Relaxed surfaces of VIn3O6 (Ia-3)

Miller indices refer to the conventional cell with roughly a = 10.0 Å. A slab's termination, or an adsorbate's site, needn't be the most stable one. Unless it was free, the lattice is the bulk crystal's, which may come from another functional.

A (111) slab with CO added as an adsorbate (1 C, 48 In, 97 O and 16 V atoms), relaxed in r2SCAN+U with the first 46 atoms held:
162
Lattice="14.12 0 0 7.06 12.2283 0 0 0 25.2237" pbc="T T F"
O 17.611 7.928 6.045
O 16.063 5.139 6.056
O 5.173 5.22 6.055
O 3.759 2.091 6.34
O 14.06 7.932 6.33
O 6.906 8.315 6.336
O 10.803 8.128 6.483
O 8.709 11.039 6.483
O 12.277 11.4 6.485
O 6.79 1.864 6.611
O 12.352 5.418 6.611
O 19.722 11.067 6.571
In 3.334 0.099 6.801
In 8.845 8.945 6.8
In 12.546 9.295 6.803
V 3.534 6.112 6.89
In 15.905 8.792 6.942
In 2.085 3.252 6.963
In 6.735 6.288 6.963
In 5.295 3.349 7.085
In 14.381 5.971 7.085
In 19.166 9.021 7.069
V 6.933 0.023 7.192
V 10.682 6.209 7.186
V 7.108 12.096 7.177
In 8.506 2.844 7.348
In 12.337 3.44 7.347
In 18.001 12.035 7.325
O 9.05 0.72 7.432
O 12.495 1.348 7.427
O 10.23 4.036 7.411
O 1.471 1.242 7.512
O 8.786 6.762 7.514
O 14.462 10.334 7.523
O 14.382 3.863 7.948
O 7.114 4.403 7.947
O 17.363 10.052 7.858
O 3.583 4.326 8.063
O 5.06 7.05 8.069
O 16.077 6.969 8.066
O 9.004 9.308 8.909
O 12.143 9.255 8.913
O 10.623 12.004 8.91
O 6.834 0.231 9.107
O 10.908 6.192 9.101
O 6.978 11.91 9.095
O 5.553 2.81 9.436
O 13.775 6.02 9.428
O 19.5 9.54 9.385
O 8.671 2.766 9.484
O 12.185 3.333 9.484
O 17.989 12.171 9.481
In 8.893 0.69 9.739
In 1.777 0.763 9.699
In 12.594 1.223 9.735
In 10.285 4.175 9.747
In 9.042 7.27 9.702
In 13.892 10.306 9.704
V 7.025 4.052 9.937
V 14.116 4.123 9.935
V 10.59 10.188 9.895
V 17.686 10.153 9.929
In 5.038 0.898 10.13
In 3.813 3.97 10.118
In 15.641 6.949 10.117
In 5.25 7.442 10.11
In 12.373 7.413 10.136
In 7.29 10.03 10.12
O 14.433 2.126 10.433
O 16.007 4.818 10.413
O 5.482 5.348 10.413
O 8.595 5.325 10.445
O 17.322 8.256 10.404
O 15.813 10.867 10.445
O 3.201 1.911 10.772
O 7.327 7.936 10.763
O 14.162 8.5 10.781
O 10.564 8.356 10.895
O 9.021 11.12 10.884
O 12.182 11.086 10.891
O 8.973 1.124 11.828
O 12.15 1.123 11.835
O 10.613 3.852 11.85
O 7.012 3.735 11.963
O 13.842 4.309 11.952
O 17.967 10.327 12.022
O 5.37 1.336 12.298
O 3.835 4.042 12.309
O 12.583 6.9 12.306
O 15.709 6.898 12.3
O 5.157 7.428 12.287
O 6.742 10.109 12.284
In 13.884 2.212 12.598
In 8.806 4.819 12.621
In 15.93 4.804 12.605
In 5.527 5.291 12.6
In 17.361 8.28 12.621
In 16.136 11.328 12.61
V 10.586 2.038 12.835
V 3.487 2.064 12.794
V 7.051 8.118 12.786
V 14.149 8.175 12.802
In 7.286 1.913 13.018
In 12.128 4.953 13.048
In 10.878 8.028 12.999
In 8.579 11.005 12.982
In 12.284 11.52 12.991
In 19.399 11.476 13.036
O 8.983 8.893 13.247
O 3.198 0 13.25
O 1.677 2.72 13.298
O 7.392 6.223 13.295
O 12.497 9.449 13.255
O 15.611 9.414 13.319
O 14.201 0.322 13.627
O 14.339 11.985 13.64
O 10.273 6.01 13.673
O 10.548 0.263 13.828
O 12.205 2.927 13.829
O 9.033 2.951 13.812
O 16.117 5.185 14.664
O 5.094 5.271 14.657
O 17.597 7.899 14.671
O 3.839 2.167 14.783
O 14.059 7.821 14.793
O 6.781 8.375 14.77
O 6.716 1.89 15.215
O 12.4 5.479 15.232
O 19.707 10.995 15.214
O 10.938 8.213 15.335
O 8.667 10.891 15.316
O 12.132 11.507 15.324
In 3.184 0.185 15.386
In 8.82 8.809 15.379
In 12.674 9.387 15.389
V 14.075 0.134 15.544
In 2.012 3.217 15.639
V 10.548 6.1 15.638
In 6.792 6.263 15.624
In 15.882 8.88 15.644
V 14.24 12.198 15.55
In 5.285 3.436 15.757
In 14.448 5.94 15.775
V 17.646 6.119 15.835
In 19.089 8.982 15.768
In 8.637 2.919 15.922
In 12.343 3.272 15.93
In 17.846 12.139 15.934
O 1.476 1.185 16.119
O 8.81 6.836 16.113
O 14.389 10.357 16.134
O 8.896 0.814 16.258
O 12.484 1.18 16.262
O 10.388 4.038 16.259
O 14.276 3.914 16.405
O 7.13 4.305 16.369
O 17.419 10.142 16.385
O 3.578 4.265 16.665
O 16.017 7.006 16.678
O 5.117 7.09 16.672
C 10.871 6.101 17.829
O 10.883 5.968 18.947

A (111) slab with H2O added as an adsorbate (2 H, 48 In, 97 O and 16 V atoms), relaxed in r2SCAN+U with the first 46 atoms held:
163
Lattice="14.12 0 0 7.06 12.2283 0 0 0 25.2237" pbc="T T F"
O 17.611 7.928 6.045
O 16.063 5.139 6.056
O 5.173 5.22 6.055
O 3.759 2.091 6.34
O 14.06 7.932 6.33
O 6.906 8.315 6.336
O 10.803 8.128 6.483
O 8.709 11.039 6.483
O 12.277 11.4 6.485
O 6.79 1.864 6.611
O 12.352 5.418 6.611
O 19.722 11.067 6.571
In 3.334 0.099 6.801
In 8.845 8.945 6.8
In 12.546 9.295 6.803
V 3.534 6.112 6.89
In 15.905 8.792 6.942
In 2.085 3.252 6.963
In 6.735 6.288 6.963
In 5.295 3.349 7.085
In 14.381 5.971 7.085
In 19.166 9.021 7.069
V 6.933 0.023 7.192
V 10.682 6.209 7.186
V 7.108 12.096 7.177
In 8.506 2.844 7.348
In 12.337 3.44 7.347
In 18.001 12.035 7.325
O 9.05 0.72 7.432
O 12.495 1.348 7.427
O 10.23 4.036 7.411
O 1.471 1.242 7.512
O 8.786 6.762 7.514
O 14.462 10.334 7.523
O 14.382 3.863 7.948
O 7.114 4.403 7.947
O 17.363 10.052 7.858
O 3.583 4.326 8.063
O 5.06 7.05 8.069
O 16.077 6.969 8.066
O 9.004 9.308 8.909
O 12.143 9.255 8.913
O 10.623 12.004 8.91
O 6.834 0.231 9.107
O 10.908 6.192 9.101
O 6.978 11.91 9.095
O 5.563 2.815 9.421
O 13.781 6.017 9.434
O 19.502 9.538 9.388
O 8.67 2.768 9.484
O 12.188 3.335 9.484
O 17.989 12.172 9.48
In 8.892 0.692 9.738
In 1.776 0.766 9.696
In 12.593 1.222 9.737
In 10.285 4.178 9.742
In 9.041 7.275 9.701
In 13.889 10.31 9.707
V 7.018 4.052 9.935
V 14.12 4.119 9.935
V 10.589 10.194 9.894
V 17.688 10.154 9.93
In 5.033 0.905 10.126
In 3.812 3.953 10.112
In 15.645 6.949 10.118
In 5.249 7.436 10.115
In 12.375 7.415 10.131
In 7.291 10.031 10.129
O 14.428 2.127 10.44
O 16.018 4.815 10.433
O 5.461 5.34 10.436
O 8.589 5.329 10.436
O 17.325 8.256 10.404
O 15.812 10.871 10.446
O 3.204 1.916 10.722
O 7.324 7.935 10.768
O 14.165 8.501 10.778
O 10.565 8.363 10.889
O 9.02 11.123 10.897
O 12.178 11.089 10.898
O 8.979 1.134 11.828
O 12.147 1.123 11.836
O 10.614 3.867 11.843
O 7.004 3.735 11.957
O 13.849 4.306 11.956
O 17.966 10.328 12.021
O 5.359 1.356 12.282
O 3.845 3.983 12.329
O 12.583 6.907 12.3
O 15.712 6.899 12.299
O 5.154 7.419 12.296
O 6.74 10.11 12.292
In 13.881 2.209 12.602
In 8.793 4.819 12.599
In 15.921 4.801 12.61
In 5.52 5.283 12.627
In 17.363 8.284 12.622
In 16.136 11.333 12.608
V 10.586 2.045 12.834
V 3.485 2.084 12.806
V 7.048 8.118 12.795
V 14.15 8.183 12.799
In 7.285 1.918 13.013
In 12.134 4.961 13.032
In 10.883 8.055 12.99
In 8.578 11.017 12.997
In 12.274 11.54 12.994
In 19.395 11.476 13.043
O 8.98 8.901 13.246
O 12.498 9.465 13.247
O 3.182 0.068 13.26
O 1.669 2.702 13.345
O 7.384 6.216 13.303
O 15.612 9.418 13.318
O 14.19 0.326 13.634
O 10.257 6.038 13.628
O 14.335 11.988 13.625
O 10.545 0.264 13.83
O 12.192 2.935 13.825
O 9.039 2.972 13.806
O 5.08 5.244 14.686
O 16.104 5.194 14.652
O 17.6 7.914 14.672
O 14.048 7.827 14.784
O 6.781 8.372 14.777
O 3.804 2.194 14.875
O 6.732 1.899 15.173
O 12.379 5.48 15.22
O 19.701 10.999 15.228
O 10.936 8.199 15.318
O 8.677 10.891 15.306
O 12.121 11.518 15.299
In 3.175 0.209 15.419
In 8.827 8.798 15.383
In 12.66 9.391 15.384
V 10.483 6.028 15.543
V 14.231 12.214 15.537
V 14.062 0.145 15.556
In 1.989 3.221 15.639
In 6.783 6.257 15.642
In 15.875 8.898 15.632
In 5.282 3.396 15.819
In 14.431 5.951 15.767
V 17.623 6.139 15.84
In 19.088 8.988 15.777
In 8.632 2.938 15.914
In 12.327 3.294 15.93
In 17.835 12.146 15.936
O 8.812 6.822 16.12
O 14.378 10.371 16.117
O 1.445 1.175 16.157
O 10.369 4.109 16.246
O 8.892 0.836 16.26
O 12.464 1.201 16.258
O 14.261 3.93 16.401
O 7.127 4.306 16.401
O 17.41 10.15 16.39
O 3.503 4.329 16.715
O 16.001 7.026 16.665
O 5.108 7.097 16.685
H 4.214 3.379 17.926
O 4.911 2.661 18.028
H 5.591 3.031 18.604

A (111) slab with H2O added as an adsorbate (2 H, 48 In, 97 O and 16 V atoms), relaxed in r2SCAN+U with the first 46 atoms held:
163
Lattice="14.12 0 0 7.06 12.2283 0 0 0 25.2237" pbc="T T F"
O 17.611 7.928 6.045
O 16.063 5.139 6.056
O 5.173 5.22 6.055
O 3.759 2.091 6.34
O 14.06 7.932 6.33
O 6.906 8.315 6.336
O 10.803 8.128 6.483
O 8.709 11.039 6.483
O 12.277 11.4 6.485
O 6.79 1.864 6.611
O 12.352 5.418 6.611
O 19.722 11.067 6.571
In 3.334 0.099 6.801
In 8.845 8.945 6.8
In 12.546 9.295 6.803
V 3.534 6.112 6.89
In 15.905 8.792 6.942
In 2.085 3.252 6.963
In 6.735 6.288 6.963
In 5.295 3.349 7.085
In 14.381 5.971 7.085
In 19.166 9.021 7.069
V 6.933 0.023 7.192
V 10.682 6.209 7.186
V 7.108 12.096 7.177
In 8.506 2.844 7.348
In 12.337 3.44 7.347
In 18.001 12.035 7.325
O 9.05 0.72 7.432
O 12.495 1.348 7.427
O 10.23 4.036 7.411
O 1.471 1.242 7.512
O 8.786 6.762 7.514
O 14.462 10.334 7.523
O 14.382 3.863 7.948
O 7.114 4.403 7.947
O 17.363 10.052 7.858
O 3.583 4.326 8.063
O 5.06 7.05 8.069
O 16.077 6.969 8.066
O 9.004 9.308 8.909
O 12.143 9.255 8.913
O 10.623 12.004 8.91
O 6.834 0.231 9.107
O 10.908 6.192 9.101
O 6.978 11.91 9.095
O 5.55 2.808 9.432
O 13.776 6.02 9.427
O 19.503 9.538 9.388
O 8.669 2.765 9.484
O 12.185 3.332 9.483
O 17.99 12.17 9.48
In 8.894 0.691 9.738
In 1.777 0.761 9.7
In 12.595 1.221 9.734
In 10.284 4.176 9.741
In 9.041 7.273 9.701
In 13.892 10.307 9.705
V 7.019 4.05 9.935
V 14.117 4.122 9.931
V 10.589 10.19 9.895
V 17.689 10.152 9.93
In 5.037 0.898 10.131
In 3.813 3.968 10.119
In 15.643 6.95 10.115
In 5.253 7.437 10.114
In 12.375 7.414 10.132
In 7.291 10.03 10.128
O 14.433 2.126 10.433
O 16.007 4.817 10.41
O 5.478 5.345 10.422
O 8.589 5.325 10.435
O 17.325 8.255 10.404
O 15.813 10.87 10.448
O 3.2 1.91 10.774
O 7.328 7.935 10.77
O 14.165 8.501 10.779
O 10.565 8.36 10.892
O 9.02 11.12 10.891
O 12.18 11.086 10.892
O 8.987 1.131 11.829
O 12.155 1.116 11.835
O 10.613 3.864 11.843
O 13.845 4.304 11.949
O 7.005 3.729 11.956
O 17.97 10.325 12.021
O 5.37 1.337 12.298
O 3.831 4.039 12.311
O 12.585 6.904 12.301
O 15.711 6.899 12.297
O 5.157 7.419 12.294
O 6.743 10.105 12.295
In 13.883 2.207 12.596
In 8.793 4.815 12.599
In 15.929 4.805 12.599
In 5.518 5.282 12.621
In 17.365 8.279 12.62
In 16.142 11.328 12.61
V 10.59 2.042 12.834
V 3.49 2.062 12.798
V 7.05 8.111 12.796
V 14.153 8.177 12.8
In 7.293 1.913 13.014
In 12.135 4.957 13.03
In 10.886 8.05 12.994
In 8.583 11.001 12.995
In 12.285 11.524 12.995
In 19.401 11.474 13.04
O 3.198 0.003 13.262
O 1.672 2.722 13.301
O 7.384 6.211 13.302
O 8.981 8.89 13.253
O 15.616 9.413 13.319
O 12.507 9.455 13.253
O 14.202 0.322 13.632
O 10.259 6.033 13.63
O 14.346 11.98 13.632
O 10.553 0.26 13.83
O 12.193 2.929 13.823
O 9.042 2.969 13.809
O 5.086 5.237 14.687
O 16.112 5.191 14.655
O 17.603 7.907 14.671
O 3.833 2.174 14.786
O 14.057 7.819 14.788
O 6.784 8.363 14.782
O 6.74 1.889 15.176
O 12.383 5.474 15.221
O 19.71 10.996 15.226
O 10.94 8.193 15.323
O 8.676 10.883 15.327
O 12.139 11.508 15.319
In 3.192 0.19 15.406
In 8.83 8.791 15.391
In 12.669 9.381 15.391
V 14.077 0.134 15.548
V 10.488 6.02 15.544
V 14.24 12.201 15.542
In 1.994 3.218 15.61
In 6.787 6.246 15.642
In 15.884 8.888 15.634
In 5.293 3.383 15.796
In 14.437 5.944 15.767
V 17.631 6.127 15.837
In 19.093 8.98 15.774
In 8.638 2.929 15.916
In 12.331 3.286 15.929
In 17.846 12.141 15.936
O 1.473 1.187 16.118
O 8.815 6.812 16.122
O 14.39 10.358 16.123
O 10.374 4.101 16.249
O 8.901 0.828 16.264
O 12.476 1.194 16.259
O 14.268 3.92 16.391
O 7.127 4.293 16.401
O 17.421 10.144 16.39
O 3.517 4.283 16.693
O 16.012 7.012 16.667
O 5.106 7.084 16.681
O 4.81 2.49 17.943
H 4.156 3.25 17.868
H 5.446 2.742 18.619

A (111) slab with H2O added as an adsorbate (2 H, 48 In, 97 O and 16 V atoms), relaxed in r2SCAN+U with the first 46 atoms held:
163
Lattice="14.12 0 0 7.06 12.2283 0 0 0 25.2237" pbc="T T F"
O 17.611 7.928 6.045
O 16.063 5.139 6.056
O 5.173 5.22 6.055
O 3.759 2.091 6.34
O 14.06 7.932 6.33
O 6.906 8.315 6.336
O 10.803 8.128 6.483
O 8.709 11.039 6.483
O 12.277 11.4 6.485
O 6.79 1.864 6.611
O 12.352 5.418 6.611
O 19.722 11.067 6.571
In 3.334 0.099 6.801
In 8.845 8.945 6.8
In 12.546 9.295 6.803
V 3.534 6.112 6.89
In 15.905 8.792 6.942
In 2.085 3.252 6.963
In 6.735 6.288 6.963
In 5.295 3.349 7.085
In 14.381 5.971 7.085
In 19.166 9.021 7.069
V 6.933 0.023 7.192
V 10.682 6.209 7.186
V 7.108 12.096 7.177
In 8.506 2.844 7.348
In 12.337 3.44 7.347
In 18.001 12.035 7.325
O 9.05 0.72 7.432
O 12.495 1.348 7.427
O 10.23 4.036 7.411
O 1.471 1.242 7.512
O 8.786 6.762 7.514
O 14.462 10.334 7.523
O 14.382 3.863 7.948
O 7.114 4.403 7.947
O 17.363 10.052 7.858
O 3.583 4.326 8.063
O 5.06 7.05 8.069
O 16.077 6.969 8.066
O 9.004 9.308 8.909
O 12.143 9.255 8.913
O 10.623 12.004 8.91
O 6.834 0.231 9.107
O 10.908 6.192 9.101
O 6.978 11.91 9.095
O 5.552 2.809 9.436
O 13.775 6.018 9.428
O 19.498 9.54 9.385
O 8.669 2.765 9.485
O 12.183 3.332 9.485
O 17.987 12.17 9.481
In 8.894 0.692 9.742
In 1.778 0.764 9.698
In 12.594 1.22 9.735
In 10.284 4.177 9.747
In 9.041 7.27 9.7
In 13.892 10.306 9.704
V 7.024 4.051 9.938
V 14.115 4.121 9.935
V 10.59 10.189 9.894
V 17.686 10.153 9.93
In 5.04 0.897 10.132
In 3.811 3.968 10.119
In 15.64 6.946 10.117
In 5.248 7.441 10.11
In 12.374 7.413 10.133
In 7.29 10.03 10.118
O 14.434 2.127 10.431
O 16.004 4.815 10.416
O 5.481 5.346 10.412
O 8.592 5.326 10.442
O 17.319 8.256 10.403
O 15.81 10.874 10.453
O 3.203 1.908 10.775
O 7.325 7.936 10.76
O 14.164 8.501 10.781
O 10.563 8.359 10.89
O 9.021 11.121 10.883
O 12.183 11.086 10.892
O 8.991 1.138 11.838
O 12.16 1.107 11.833
O 10.605 3.856 11.851
O 7.014 3.733 11.964
O 13.836 4.3 11.959
O 17.966 10.322 12.021
O 5.376 1.337 12.301
O 3.833 4.042 12.309
O 12.583 6.9 12.298
O 15.706 6.895 12.3
O 5.154 7.425 12.285
O 6.743 10.11 12.28
In 13.883 2.204 12.597
In 8.806 4.824 12.622
In 15.927 4.801 12.608
In 5.526 5.288 12.598
In 17.359 8.277 12.621
In 16.141 11.326 12.614
V 10.587 2.036 12.839
V 3.49 2.062 12.794
V 7.049 8.12 12.783
V 14.147 8.171 12.802
In 7.291 1.919 13.028
In 12.123 4.954 13.043
In 10.877 8.033 12.99
In 8.582 11.006 12.979
In 12.29 11.519 12.993
In 19.401 11.472 13.036
O 8.984 8.897 13.245
O 10.262 12.226 13.25
O 1.676 2.716 13.298
O 7.388 6.222 13.292
O 12.498 9.447 13.258
O 15.613 9.412 13.326
O 14.205 0.32 13.634
O 14.347 11.989 13.638
O 10.272 6.031 13.664
O 10.556 0.253 13.832
O 12.18 2.907 13.826
O 9.032 2.972 13.833
O 16.113 5.182 14.666
O 5.098 5.261 14.657
O 17.596 7.889 14.669
O 3.844 2.165 14.781
O 14.053 7.81 14.792
O 6.774 8.378 14.757
O 6.718 1.884 15.224
O 12.396 5.448 15.203
O 19.711 10.988 15.218
O 10.938 8.21 15.34
O 8.671 10.889 15.317
O 12.137 11.502 15.323
In 3.189 0.182 15.386
In 8.814 8.809 15.374
In 12.675 9.379 15.394
V 14.081 0.125 15.545
In 2.017 3.212 15.634
V 10.562 6.13 15.635
In 6.795 6.259 15.613
In 15.881 8.87 15.642
V 14.245 12.189 15.553
In 5.29 3.433 15.763
In 14.436 5.933 15.784
V 17.643 6.112 15.833
In 19.088 8.973 15.764
In 8.636 2.906 15.934
In 12.355 3.254 15.927
In 17.852 12.127 15.935
O 1.482 1.18 16.12
O 8.802 6.841 16.103
O 14.39 10.35 16.135
O 8.9 0.801 16.261
O 12.491 1.168 16.265
O 14.281 3.903 16.398
O 10.4 4 16.366
O 7.137 4.301 16.381
O 17.419 10.132 16.383
O 3.58 4.26 16.666
O 16.014 6.998 16.676
O 5.121 7.083 16.668
H 10.696 5.048 17.602
O 10.979 6.006 17.736
H 10.249 6.436 18.194

A (111) slab with H2O added as an adsorbate (2 H, 48 In, 97 O and 16 V atoms), relaxed in r2SCAN+U with the first 46 atoms held:
163
Lattice="14.12 0 0 7.06 12.2283 0 0 0 25.2237" pbc="T T F"
O 17.611 7.928 6.045
O 16.063 5.139 6.056
O 5.173 5.22 6.055
O 3.759 2.091 6.34
O 14.06 7.932 6.33
O 6.906 8.315 6.336
O 10.803 8.128 6.483
O 8.709 11.039 6.483
O 12.277 11.4 6.485
O 6.79 1.864 6.611
O 12.352 5.418 6.611
O 19.722 11.067 6.571
In 3.334 0.099 6.801
In 8.845 8.945 6.8
In 12.546 9.295 6.803
V 3.534 6.112 6.89
In 15.905 8.792 6.942
In 2.085 3.252 6.963
In 6.735 6.288 6.963
In 5.295 3.349 7.085
In 14.381 5.971 7.085
In 19.166 9.021 7.069
V 6.933 0.023 7.192
V 10.682 6.209 7.186
V 7.108 12.096 7.177
In 8.506 2.844 7.348
In 12.337 3.44 7.347
In 18.001 12.035 7.325
O 9.05 0.72 7.432
O 12.495 1.348 7.427
O 10.23 4.036 7.411
O 1.471 1.242 7.512
O 8.786 6.762 7.514
O 14.462 10.334 7.523
O 14.382 3.863 7.948
O 7.114 4.403 7.947
O 17.363 10.052 7.858
O 3.583 4.326 8.063
O 5.06 7.05 8.069
O 16.077 6.969 8.066
O 9.004 9.308 8.909
O 12.143 9.255 8.913
O 10.623 12.004 8.91
O 6.834 0.231 9.107
O 10.908 6.192 9.101
O 6.978 11.91 9.095
O 13.777 6.016 9.422
O 19.495 9.538 9.387
O 5.547 2.811 9.452
O 8.661 2.764 9.483
O 12.182 3.33 9.484
O 17.98 12.168 9.476
In 8.895 0.694 9.743
In 1.782 0.761 9.696
In 12.595 1.217 9.725
In 10.277 4.174 9.732
In 9.045 7.273 9.7
In 13.893 10.309 9.707
V 7.021 4.054 9.937
V 14.12 4.117 9.932
V 10.591 10.19 9.899
V 17.683 10.152 9.932
In 5.042 0.898 10.146
In 3.798 3.971 10.131
In 15.638 6.942 10.119
In 5.239 7.437 10.112
In 12.381 7.421 10.124
In 7.29 10.029 10.109
O 14.444 2.124 10.416
O 16.002 4.816 10.441
O 5.47 5.343 10.416
O 8.595 5.331 10.445
O 17.319 8.251 10.405
O 15.809 10.885 10.465
O 3.205 1.908 10.787
O 7.316 7.929 10.753
O 14.179 8.506 10.769
O 10.559 8.371 10.886
O 9.02 11.118 10.881
O 12.192 11.096 10.904
O 12.191 1.047 11.803
O 8.989 1.153 11.846
O 10.573 3.817 11.828
O 13.833 4.272 11.936
O 7.019 3.749 11.96
O 17.958 10.31 12.023
O 5.376 1.345 12.334
O 3.818 4.052 12.342
O 12.588 6.916 12.256
O 15.7 6.896 12.307
O 5.149 7.409 12.299
O 6.74 10.1 12.268
In 13.887 2.17 12.579
In 8.824 4.847 12.631
In 5.529 5.273 12.6
In 17.351 8.273 12.621
In 16.137 11.327 12.622
In 15.902 4.814 12.658
V 10.602 2.014 12.826
V 3.47 2.06 12.805
V 7.047 8.132 12.762
V 14.14 8.167 12.81
In 12.108 4.93 12.944
In 7.292 1.945 13.03
In 10.883 8.026 12.989
In 8.587 10.988 12.98
In 12.296 11.518 13.015
In 19.406 11.46 13.022
O 8.968 8.884 13.225
O 1.659 2.718 13.309
O 7.389 6.232 13.301
O 15.611 9.421 13.333
O 12.516 9.455 13.271
O 10.262 12.216 13.255
O 14.222 0.294 13.635
O 10.306 6.021 13.667
O 14.36 12.041 13.682
O 10.564 0.243 13.825
O 12.15 2.789 13.784
O 8.999 3.003 13.843
O 5.23 5.163 14.701
O 16.062 5.192 14.731
O 17.589 7.856 14.672
O 3.803 2.142 14.792
O 14.062 7.821 14.794
O 6.775 8.399 14.751
O 12.469 5.302 14.954
O 10.917 8.234 15.249
O 19.702 10.976 15.214
O 6.756 1.993 15.317
O 8.669 10.865 15.328
O 12.14 11.512 15.347
In 3.168 0.16 15.394
In 8.836 8.775 15.369
In 12.669 9.345 15.431
V 14.076 0.114 15.544
In 6.824 6.33 15.544
In 15.866 8.85 15.634
V 14.233 12.2 15.586
In 1.945 3.23 15.663
V 10.733 6.12 15.696
In 5.215 3.366 15.781
In 19.075 8.964 15.759
In 8.771 2.879 15.924
In 12.357 3.266 15.881
V 17.595 6.105 15.858
In 17.869 12.107 15.925
In 14.271 5.984 15.957
O 1.463 1.177 16.122
O 8.833 6.799 16.111
O 14.391 10.374 16.126
O 8.924 0.799 16.282
O 12.484 1.171 16.253
O 10.429 4.101 16.31
O 17.408 10.115 16.374
O 14.245 3.905 16.498
O 5.136 7.059 16.646
O 3.569 4.24 16.697
O 7.197 4.31 16.65
O 16.009 6.991 16.7
O 12.285 6.666 17.011
H 7.329 4.602 17.561
H 12.163 6.583 17.961

A (111) slab (48 In, 96 O and 16 V atoms), relaxed in r2SCAN+U with the first 46 atoms held:
160
Lattice="14.12 0 0 7.06 12.2283 0 0 0 25.2237" pbc="T T F"
O 17.611 7.928 6.045
O 16.063 5.139 6.056
O 5.173 5.22 6.055
O 3.759 2.091 6.34
O 14.06 7.932 6.33
O 6.906 8.315 6.336
O 10.803 8.128 6.483
O 8.709 11.039 6.483
O 12.277 11.4 6.485
O 6.79 1.864 6.611
O 12.352 5.418 6.611
O 19.722 11.067 6.571
In 3.334 0.099 6.801
In 8.845 8.945 6.8
In 12.546 9.295 6.803
V 3.534 6.112 6.89
In 15.905 8.792 6.942
In 2.085 3.252 6.963
In 6.735 6.288 6.963
In 5.295 3.349 7.085
In 14.381 5.971 7.085
In 19.166 9.021 7.069
V 6.933 0.023 7.192
V 10.682 6.209 7.186
V 7.108 12.096 7.177
In 8.506 2.844 7.348
In 12.337 3.44 7.347
In 18.001 12.035 7.325
O 9.05 0.72 7.432
O 12.495 1.348 7.427
O 10.23 4.036 7.411
O 1.471 1.242 7.512
O 8.786 6.762 7.514
O 14.462 10.334 7.523
O 14.382 3.863 7.948
O 7.114 4.403 7.947
O 17.363 10.052 7.858
O 3.583 4.326 8.063
O 5.06 7.05 8.069
O 16.077 6.969 8.066
O 9.004 9.308 8.909
O 12.143 9.255 8.913
O 10.623 12.004 8.91
O 6.834 0.231 9.107
O 10.908 6.192 9.101
O 6.978 11.91 9.095
O 5.547 2.808 9.429
O 13.775 6.018 9.428
O 19.499 9.541 9.387
O 8.666 2.764 9.484
O 12.183 3.331 9.485
O 17.986 12.17 9.479
In 8.896 0.694 9.741
In 1.778 0.761 9.698
In 12.596 1.219 9.736
In 10.282 4.176 9.742
In 9.041 7.272 9.701
In 13.892 10.308 9.706
V 7.017 4.051 9.933
V 14.116 4.118 9.932
V 10.59 10.19 9.895
V 17.687 10.154 9.932
In 5.039 0.898 10.132
In 3.81 3.967 10.118
In 15.642 6.946 10.116
In 5.249 7.442 10.111
In 12.375 7.414 10.131
In 7.291 10.03 10.124
O 14.44 2.131 10.425
O 16.003 4.814 10.414
O 5.474 5.348 10.412
O 8.588 5.324 10.433
O 17.32 8.258 10.403
O 15.809 10.882 10.458
O 3.203 1.907 10.775
O 7.326 7.936 10.764
O 14.166 8.501 10.778
O 10.566 8.361 10.891
O 9.021 11.119 10.888
O 12.183 11.087 10.892
O 12.185 1.087 11.828
O 9.009 1.156 11.84
O 10.593 3.852 11.846
O 6.994 3.729 11.949
O 13.837 4.294 11.958
O 17.967 10.323 12.023
O 5.376 1.336 12.302
O 3.832 4.038 12.31
O 12.586 6.9 12.297
O 15.711 6.893 12.299
O 5.156 7.427 12.288
O 6.746 10.103 12.291
In 13.888 2.193 12.594
In 8.786 4.81 12.604
In 15.929 4.798 12.605
In 5.519 5.29 12.602
In 17.361 8.278 12.622
In 16.148 11.33 12.615
V 10.588 2.037 12.836
V 3.487 2.059 12.796
V 7.052 8.112 12.792
V 14.154 8.175 12.8
In 7.287 1.924 13.031
In 12.13 4.95 13.026
In 10.89 8.047 12.992
In 8.585 10.995 12.99
In 12.295 11.523 12.994
In 19.409 11.471 13.037
O 8.985 8.886 13.25
O 1.675 2.714 13.295
O 7.386 6.217 13.289
O 15.612 9.414 13.319
O 12.511 9.454 13.253
O 10.263 12.222 13.252
O 14.217 0.316 13.643
O 10.264 6.029 13.627
O 14.359 11.998 13.632
O 10.573 0.261 13.829
O 12.167 2.9 13.813
O 9.003 2.988 13.829
O 16.116 5.18 14.661
O 5.095 5.267 14.661
O 17.598 7.897 14.672
O 3.837 2.162 14.783
O 14.056 7.812 14.787
O 6.787 8.365 14.778
O 6.707 1.882 15.228
O 12.388 5.454 15.205
O 19.714 10.993 15.229
O 10.944 8.186 15.32
O 8.678 10.874 15.325
O 12.141 11.502 15.317
In 3.188 0.176 15.389
In 8.835 8.785 15.387
In 12.671 9.376 15.391
V 10.491 6.011 15.542
V 14.247 12.198 15.55
V 14.084 0.125 15.553
In 2.01 3.21 15.637
In 6.79 6.257 15.642
In 15.882 8.875 15.645
In 5.277 3.431 15.765
In 14.44 5.934 15.765
V 17.642 6.115 15.834
In 19.091 8.979 15.77
In 8.628 2.932 15.932
In 12.33 3.277 15.926
In 17.852 12.139 15.936
O 1.483 1.178 16.125
O 8.82 6.805 16.114
O 14.388 10.353 16.129
O 10.375 4.098 16.249
O 8.905 0.827 16.253
O 12.481 1.191 16.259
O 14.27 3.907 16.383
O 7.113 4.298 16.391
O 17.417 10.142 16.379
O 3.569 4.261 16.666
O 16.01 7 16.671
O 5.11 7.088 16.676
